Relaxed structures: Cmc21 Al4CO4(010) on I41/amd HfSiO4(110)

1 cell of Al4CO4(010) on 2 of HfSiO4(110), with [100] along [001]; the film is strained by +4.0% and +2.2% in the plane and −3.2% along its normal. The learned potential PET-MAD placed the film on the substrate, for up to three pairs of terminations. DFT then relaxed up to 6 Å on each side of the interface, with the rest of the substrate held and the rest of the film rigid, and the same atoms of each slab alone.

The interface (40 Al, 10 C, 16 Hf, 104 O and 16 Si atoms), relaxed in r2SCAN+rVV10:
186
Lattice="3.2248 5.0152 0 -7.7998 5.0152 0 0 0 53.76" pbc="T T F"
O -1.344 1.078 7.114
O -0.925 3.926 7.098
O -3.632 6.093 7.114
O -3.213 8.941 7.098
Si -1.143 2.507 7.895
Si -3.43 7.522 7.895
Hf -5.045 5.013 8.156
Hf 0.467 5.013 8.156
O -2.492 2.213 8.847
O -4.78 7.228 8.847
O 0.192 2.814 8.865
O -2.095 7.83 8.865
O -6.482 5.442 9.541
O -0.97 5.442 9.541
O -3.614 4.593 9.551
O 1.898 4.593 9.551
Si -0.001 0.001 10.396
Hf -3.9 2.509 10.363
Hf 1.612 2.509 10.363
Si -2.289 5.016 10.396
O -2.152 3.653 11.247
O -4.44 8.668 11.247
O -0.131 1.361 11.252
O -2.419 6.377 11.252
O -4.907 3.651 11.843
O 0.606 3.651 11.843
O -5.18 6.379 11.84
O 0.333 6.379 11.84
Hf -1.144 2.508 12.705
Si -5.044 5.015 12.705
Si 0.469 5.015 12.705
Hf -3.431 7.523 12.705
O -6.348 4.573 13.563
O -0.835 4.574 13.563
O -3.74 5.457 13.563
O 1.773 5.457 13.563
O 0.308 2.066 14.166
O -2.596 2.949 14.166
O -1.979 7.081 14.166
O -4.883 7.965 14.166
Hf 0 0 15.024
Si -3.9 2.508 15.024
Si 1.612 2.508 15.024
Hf -2.288 5.015 15.024
O -4.039 3.877 15.881
O 1.473 3.877 15.881
O -6.048 6.153 15.881
O -0.536 6.153 15.881
O -1.005 1.138 16.484
O -1.283 3.877 16.484
O -3.292 6.153 16.484
O -3.571 8.893 16.484
Si -1.144 2.508 17.342
Hf -5.044 5.015 17.342
Hf 0.469 5.015 17.342
Si -3.431 7.523 17.342
O -2.448 2.066 18.2
O 0.16 2.949 18.2
O -4.735 7.081 18.2
O -2.127 7.965 18.2
O -3.592 4.574 18.802
O 1.921 4.574 18.802
O -6.496 5.457 18.802
O -0.984 5.457 18.802
Si 0 0 19.66
Hf -3.9 2.508 19.66
Hf 1.612 2.508 19.66
Si -2.288 5.015 19.66
O -0.148 1.372 20.498
O -2.142 3.64 20.498
O -2.424 6.379 20.538
O -4.434 8.668 20.533
O 0.624 3.641 21.11
O 0.329 6.368 21.093
O -4.884 3.647 21.163
O -5.206 6.401 21.173
Hf -1.152 2.49 21.947
Si -5.052 5.021 22.023
Si 0.48 5.009 21.95
Hf -3.431 7.546 22.037
O -0.84 4.561 22.778
O 1.755 5.475 22.823
O -6.356 4.553 22.866
O -3.723 5.48 22.851
O 0.272 2.036 23.389
O -2.595 2.948 23.399
O -2.021 7.132 23.614
O -4.82 7.946 23.607
Hf -2.198 4.976 24.201
Hf -0.099 0.074 24.335
Si -6.223 7.449 24.323
Si -3.856 2.584 24.398
O 1.259 3.881 24.963
O -6.188 6.069 25.136
O -0.455 6.154 25.123
O -3.817 3.983 25.218
O -1.32 4.053 25.917
Al 0.478 4.895 26.309
C -0.922 0.671 26.451
Al -0.909 2.509 26.85
O 0.558 3.281 27.48
Al -2.139 4.774 27.486
O -0.688 5.711 27.684
Al -4.425 9.921 27.769
O -2.223 3.11 27.98
O -3.421 5.651 28.328
O -4.619 8.307 28.547
O -6.284 5.724 28.566
Al -0.2 7.057 28.669
Al 1.464 2.582 28.802
Al -4.811 4.936 29.323
Al -3.349 7.22 29.324
C -1.608 8.02 29.65
O 1.006 6.263 29.743
O -4.489 6.342 30.501
C 0.735 2.94 30.602
Al -1.02 2.13 30.838
Al 0.747 4.855 30.866
Al -0.767 7.459 31.355
O -2.307 3.151 31.64
O 2.196 5.55 31.685
O -0.696 5.622 31.656
Al -5.688 7.077 31.732
Al -1.787 4.567 32.654
O -6.206 5.66 32.745
O -4.595 8.13 32.731
O -1.703 8.059 32.701
Al 3.147 4.938 33.028
Al -4.919 4.641 33.55
Al -3.142 7.374 33.546
O -0.589 3.786 33.782
C -3.164 5.447 33.764
C 2.346 5.448 34.736
O -2.88 8.803 34.716
Al -0.856 2.359 34.953
Al 0.592 4.639 34.951
Al -2.366 4.937 35.471
O 0.584 3.042 35.799
O -2.308 3.115 35.769
O -0.694 5.659 35.754
Al -4.076 9.585 35.845
O -6.207 5.622 36.845
O -3.316 5.552 36.814
Al -0.175 7.074 36.767
O -4.593 8.168 36.859
Al 1.535 2.43 37.142
Al -4.755 4.866 37.66
Al -3.307 7.149 37.663
O 1.023 6.294 37.895
C -1.552 7.955 37.877
C 0.734 2.94 38.849
O -4.492 6.295 38.83
Al -1.02 2.132 39.064
Al 0.756 4.866 39.067
Al -0.753 7.445 39.585
O -2.307 3.151 39.867
O 2.196 5.55 39.913
O -0.696 5.622 39.883
Al -5.688 7.077 39.959
Al -1.787 4.567 40.881
O -1.703 8.059 40.928
O -6.206 5.66 40.972
O -4.595 8.13 40.958
Al 3.147 4.938 41.255
Al -4.912 4.645 41.759
Al -3.148 7.373 41.758
C -3.164 5.45 42.007
O -0.613 3.804 42.13
C 2.274 5.493 42.945
O -2.902 8.824 42.859
Al -0.923 2.392 43.302
Al 0.544 4.673 43.302
Al -2.438 4.981 43.777
Al -4.111 9.6 43.936
O -2.419 3.131 44.052
O -0.748 5.731 44.052
O 0.453 3.121 44.335
O -6.282 5.624 44.842
O -4.62 8.214 44.847
Al -0.589 7.337 44.871
O -3.356 5.573 45.149
Al -6.053 7.304 45.262
Al -4.903 4.943 45.897
Al -3.427 7.241 45.902
C -1.759 8.088 46.081
O -5.022 6.639 46.676

The strained slab of Cmc21 Al4CO4(010) alone (40 Al, 10 C and 40 O atoms), relaxed in r2SCAN+rVV10:
90
Lattice="3.2248 5.0152 0 -7.7998 5.0152 0 0 0 34.56" pbc="T T F"
O -1.127 4.138 6.906
C 2.133 5.586 7.508
Al -1.008 2.443 7.681
Al 0.465 4.733 7.681
Al -2.142 4.791 8.326
O 0.524 3.076 8.45
O -2.385 3.115 8.737
O -0.718 5.707 8.738
Al -4.494 9.848 8.716
O -3.439 5.623 9.244
O -6.311 5.642 9.514
O -4.646 8.23 9.513
Al -0.212 7.094 9.652
Al 1.463 2.473 9.802
Al -4.822 4.902 10.273
Al -3.356 7.182 10.272
C -1.632 8.006 10.632
O 0.985 6.327 10.74
O -4.51 6.313 11.45
C 0.736 2.943 11.575
Al -1.015 2.137 11.826
Al 0.749 4.869 11.825
Al -0.766 7.454 12.325
O -2.306 3.151 12.613
O -0.695 5.622 12.628
O 2.197 5.55 12.658
Al -5.687 7.077 12.704
Al -1.786 4.567 13.627
O -6.205 5.66 13.718
O -4.594 8.13 13.704
O -1.702 8.059 13.673
Al 3.148 4.938 14.001
Al -4.918 4.641 14.522
Al -3.141 7.374 14.519
C -3.163 5.447 14.736
O -0.588 3.786 14.754
C 2.347 5.448 15.708
O -2.879 8.803 15.689
Al -0.855 2.359 15.926
Al 0.593 4.639 15.923
Al -2.365 4.937 16.444
O -2.308 3.115 16.742
O -0.693 5.659 16.727
O 0.585 3.042 16.772
Al -4.075 9.585 16.818
Al -0.174 7.074 17.74
O -6.207 5.622 17.817
O -3.315 5.552 17.787
O -4.592 8.168 17.831
Al 1.536 2.43 18.114
Al -4.754 4.866 18.632
Al -3.306 7.149 18.636
C -1.551 7.955 18.849
O 1.024 6.294 18.868
C 0.735 2.94 19.822
O -4.491 6.295 19.802
Al -1.019 2.132 20.037
Al 0.757 4.866 20.04
Al -0.752 7.445 20.558
O -2.306 3.151 20.84
O 2.197 5.55 20.885
O -0.695 5.622 20.855
Al -5.687 7.077 20.931
Al -1.786 4.567 21.854
O -6.205 5.66 21.945
O -4.594 8.13 21.931
O -1.702 8.059 21.9
Al 3.148 4.938 22.228
Al -4.911 4.645 22.731
Al -3.147 7.373 22.73
C -3.163 5.45 22.979
O -0.612 3.804 23.103
O -2.901 8.824 23.831
C 2.275 5.493 23.917
Al -0.922 2.392 24.275
Al 0.545 4.673 24.275
Al -2.437 4.981 24.75
Al -4.11 9.6 24.908
O -2.418 3.131 25.025
O -0.747 5.731 25.024
O 0.454 3.121 25.308
O -6.281 5.624 25.814
Al -0.588 7.337 25.844
O -4.619 8.214 25.82
O -3.355 5.573 26.121
Al -6.052 7.304 26.235
Al -4.902 4.943 26.87
Al -3.426 7.241 26.874
C -1.759 8.088 27.054
O -5.021 6.639 27.649
